Relaxed structures: R-3m SrSn2As2(0001) on Pm-3m YB6(111)

7 cells of SrSn2As2(0001) on 4 of YB6(111), with [1-540] along [10-1]; the film is strained by +3.3% and +3.3% in the plane and −3.4% along its normal. The learned potential PET-MAD placed the film on the substrate, for up to three pairs of terminations. DFT then relaxed up to 6 Å on each side of the interface, with the rest of the substrate held and the rest of the film rigid, and the same atoms of each slab alone.

The interface (28 As, 120 B, 28 Sn, 14 Sr and 20 Y atoms), relaxed in r2SCAN+rVV10:
210
Lattice="11.5566 0 0 -5.7783 10.0083 0 0 0 40.96" pbc="T T F"
B 0.805 0.461 6.746
B 6.583 0.461 6.746
B 2.894 4.079 6.749
B 8.673 4.079 6.749
B -2.085 5.465 6.746
B 3.694 5.465 6.746
B 0.005 9.083 6.749
B 5.783 9.083 6.749
B 4.979 0.457 6.752
B 10.758 0.457 6.752
B 2.09 5.461 6.752
B 7.869 5.461 6.752
Y -0.009 3.337 7.334
Y 5.769 3.337 7.334
Y -2.898 8.341 7.334
Y 2.88 8.341 7.334
B 2.036 1.175 7.475
B 3.747 1.173 7.477
B 7.814 1.175 7.475
B 9.525 1.173 7.477
B 2.892 2.652 7.474
B 8.67 2.652 7.474
B -0.853 6.179 7.475
B 0.858 6.177 7.477
B 4.925 6.179 7.475
B 6.636 6.177 7.477
B 0.003 7.656 7.474
B 5.781 7.656 7.474
B 2.888 0.673 8.931
B 8.666 0.673 8.931
B 2.029 2.165 8.929
B 3.75 2.163 8.932
B 7.807 2.165 8.929
B 9.528 2.163 8.932
B -0.001 5.677 8.931
B 5.777 5.677 8.931
B -0.86 7.169 8.929
B 0.861 7.167 8.932
B 4.918 7.169 8.929
B 6.639 7.167 8.932
Y 0.002 0.001 9.428
Y 5.78 0.001 9.428
Y -2.887 5.005 9.428
Y 2.891 5.005 9.428
B -0.88 2.828 9.869
B 0.878 2.829 9.868
B 4.898 2.828 9.869
B 6.657 2.829 9.868
B -0.002 4.349 9.869
B 5.776 4.349 9.869
B -3.769 7.833 9.869
B -2.011 7.834 9.868
B 2.009 7.833 9.869
B 3.768 7.834 9.868
B -2.891 9.353 9.869
B 2.887 9.353 9.869
B 0.001 2.334 11.278
B 5.779 2.334 11.278
B -0.866 3.837 11.278
B 0.868 3.836 11.278
B 4.912 3.837 11.278
B 6.646 3.836 11.278
B -2.889 7.338 11.278
B 2.89 7.338 11.278
B -3.756 8.841 11.278
B -2.021 8.84 11.278
B 2.023 8.841 11.278
B 3.757 8.84 11.278
Y 2.889 1.668 11.733
Y 8.667 1.668 11.733
Y 0 6.672 11.733
Y 5.778 6.672 11.733
B -0.013 1.005 12.211
B 5.784 0.994 12.221
B -2.023 4.49 12.221
B 2.03 4.504 12.22
B 3.768 4.513 12.21
B 7.793 4.507 12.221
B -2.876 6.009 12.222
B 2.893 6.016 12.224
B -4.916 9.511 12.219
B -0.861 9.49 12.21
B 0.879 9.501 12.225
B 4.905 9.498 12.223
B 0.856 0.529 13.625
B 4.901 0.468 13.627
B 10.658 0.516 13.633
B 2.93 3.999 13.63
B 8.648 3.992 13.638
B -2.001 5.483 13.639
B 3.799 5.527 13.633
B 7.815 5.522 13.64
B 0.004 8.959 13.633
B 6.639 0.485 13.655
B 2.045 5.495 13.655
B 5.782 9.02 13.654
Y 0.059 3.319 14.144
Y 5.765 3.311 14.137
Y 2.889 8.325 14.055
Y -2.895 8.376 14.115
B 2.024 1.171 14.559
B 3.759 1.153 14.561
B 7.747 1.176 14.635
B 9.485 1.177 14.582
B 2.906 2.666 14.564
B 8.622 2.684 14.613
B -0.851 6.106 14.613
B 0.892 6.104 14.635
B 4.961 6.211 14.579
B 6.699 6.204 14.613
B 0.02 7.61 14.581
B 5.835 7.715 14.634
B 2.872 0.654 15.999
B 3.777 2.138 16.003
B 2.042 2.181 16.003
B 9.516 2.179 16.025
B 5.814 5.678 16.019
B -0.86 7.13 16.024
B 8.645 0.691 16.057
B 7.77 2.181 16.09
B 0.011 5.616 16.089
B 0.862 7.125 16.057
B 4.965 7.177 16.057
B 6.692 7.188 16.092
Y 11.43 0.153 16.287
Y 3.096 5.046 16.293
Y 8.664 5.007 16.26
Y -0.091 9.816 16.29
B -0.776 2.786 16.809
B 0.809 2.804 16.842
B 4.934 2.895 16.841
B 5.709 4.279 16.803
B -2.023 7.916 16.804
B 2.086 7.877 16.8
B 3.699 7.853 16.801
B -2.83 9.281 16.836
B 2.913 9.264 16.798
B 6.612 2.889 17.045
B -0.022 4.263 17.05
B -3.675 7.831 17.055
Sn 2.898 1.669 19.201
Sn 10.347 0.255 19.345
Sn 3.724 5.924 19.342
Sn 0.398 8.83 19.344
Sn 6.983 2.98 19.355
Sn -0.294 4.543 19.36
Sn -3.779 7.467 19.363
As -2.877 4.996 20.465
As 7.933 0.639 20.636
As 1.272 6.546 20.627
As 5.271 7.831 20.623
As 0.432 2.196 20.673
As 4.598 3.529 20.673
As -2.109 9.27 20.674
Sr 9.509 2.626 22.549
Sr 6.209 5.469 22.547
Sr -1.236 6.905 22.546
Sr 5.374 1.157 22.559
Sr 2.102 4.057 22.553
Sr 2.902 8.335 22.615
Sr -4.552 9.783 22.555
As 10.333 0.232 24.48
As 2.904 1.662 24.48
As 7.031 3.091 24.48
As -0.398 4.521 24.48
As 3.729 5.951 24.48
As -3.7 7.381 24.48
As 0.427 8.81 24.48
Sn 7.855 0.706 25.782
Sn 0.426 2.135 25.782
Sn 4.553 3.565 25.782
Sn -2.876 4.995 25.782
Sn 1.252 6.425 25.782
Sn 5.379 7.854 25.782
Sn -2.05 9.284 25.782
Sn 5.378 1.181 27.937
Sn 9.506 2.611 27.937
Sn 2.077 4.041 27.937
Sn 6.204 5.471 27.937
Sn -1.225 6.901 27.937
Sn 2.902 8.33 27.937
Sn -4.527 9.76 27.937
As 10.335 0.231 29.239
As 2.906 1.661 29.239
As 7.033 3.09 29.239
As -0.396 4.52 29.239
As 3.731 5.95 29.239
As -3.698 7.38 29.239
As 0.429 8.809 29.239
Sr 7.855 0.711 31.154
Sr 0.426 2.141 31.154
Sr 4.553 3.571 31.154
Sr -2.876 5 31.154
Sr 1.251 6.43 31.154
Sr 5.379 7.86 31.154
Sr -2.051 9.29 31.154
As 5.378 1.187 33.044
As 9.506 2.617 33.044
As 2.076 4.047 33.044
As 6.204 5.477 33.044
As -1.226 6.906 33.044
As 2.902 8.336 33.044
As -4.527 9.766 33.044
Sn 10.332 0.231 34.381
Sn 2.903 1.66 34.381
Sn 7.03 3.09 34.381
Sn -0.399 4.52 34.381
Sn 3.728 5.95 34.381
Sn -3.701 7.379 34.381
Sn 0.427 8.809 34.381

The strained slab of R-3m SrSn2As2(0001) alone (28 As, 28 Sn and 14 Sr atoms), relaxed in r2SCAN+rVV10:
70
Lattice="11.5566 0 0 -5.7783 10.0083 0 0 0 28.8" pbc="T T F"
Sn 10.32 0.236 6.818
Sn 2.891 1.665 6.818
Sn 7.018 3.095 6.818
Sn -0.411 4.525 6.818
Sn 3.716 5.955 6.818
Sn -3.713 7.385 6.818
Sn 0.415 8.814 6.818
As 7.843 0.711 8.174
As 0.414 2.141 8.174
As 4.541 3.571 8.174
As 8.668 5.001 8.174
As 1.239 6.431 8.174
As 5.366 7.86 8.174
As -2.063 9.29 8.174
Sr 5.368 1.186 10.087
Sr 9.495 2.616 10.087
Sr 2.066 4.046 10.087
Sr 6.194 5.476 10.087
Sr -1.236 6.905 10.087
Sr 2.892 8.335 10.087
Sr -4.538 9.765 10.087
As 10.323 0.232 12.02
As 2.894 1.662 12.02
As 7.021 3.092 12.02
As -0.408 4.522 12.02
As 3.719 5.951 12.02
As -3.71 7.381 12.02
As 0.417 8.811 12.02
Sn 7.845 0.706 13.322
Sn 0.416 2.136 13.322
Sn 4.543 3.565 13.322
Sn 8.671 4.995 13.322
Sn 1.241 6.425 13.322
Sn 5.369 7.855 13.322
Sn -2.061 9.285 13.322
Sn 5.368 1.182 15.477
Sn 9.496 2.611 15.477
Sn 2.066 4.041 15.477
Sn 6.194 5.471 15.477
Sn -1.236 6.901 15.477
Sn 2.892 8.331 15.477
Sn -4.537 9.76 15.477
As 10.325 0.231 16.778
As 2.896 1.661 16.778
As 7.023 3.091 16.778
As -0.406 4.521 16.778
As 3.721 5.95 16.778
As -3.708 7.38 16.778
As 0.419 8.81 16.778
Sr 7.845 0.711 18.693
Sr 0.416 2.141 18.693
Sr 4.543 3.571 18.693
Sr -2.886 5.001 18.693
Sr 1.241 6.431 18.693
Sr 5.368 7.86 18.693
Sr -2.061 9.29 18.693
As 5.368 1.188 20.583
As 9.495 2.617 20.583
As 2.066 4.047 20.583
As 6.194 5.477 20.583
As -1.236 6.907 20.583
As 2.892 8.336 20.583
As -4.538 9.766 20.583
Sn 10.322 0.231 21.921
Sn 2.893 1.661 21.921
Sn 7.02 3.09 21.921
Sn -0.409 4.52 21.921
Sn 3.718 5.95 21.921
Sn -3.711 7.38 21.921
Sn 0.416 8.809 21.921
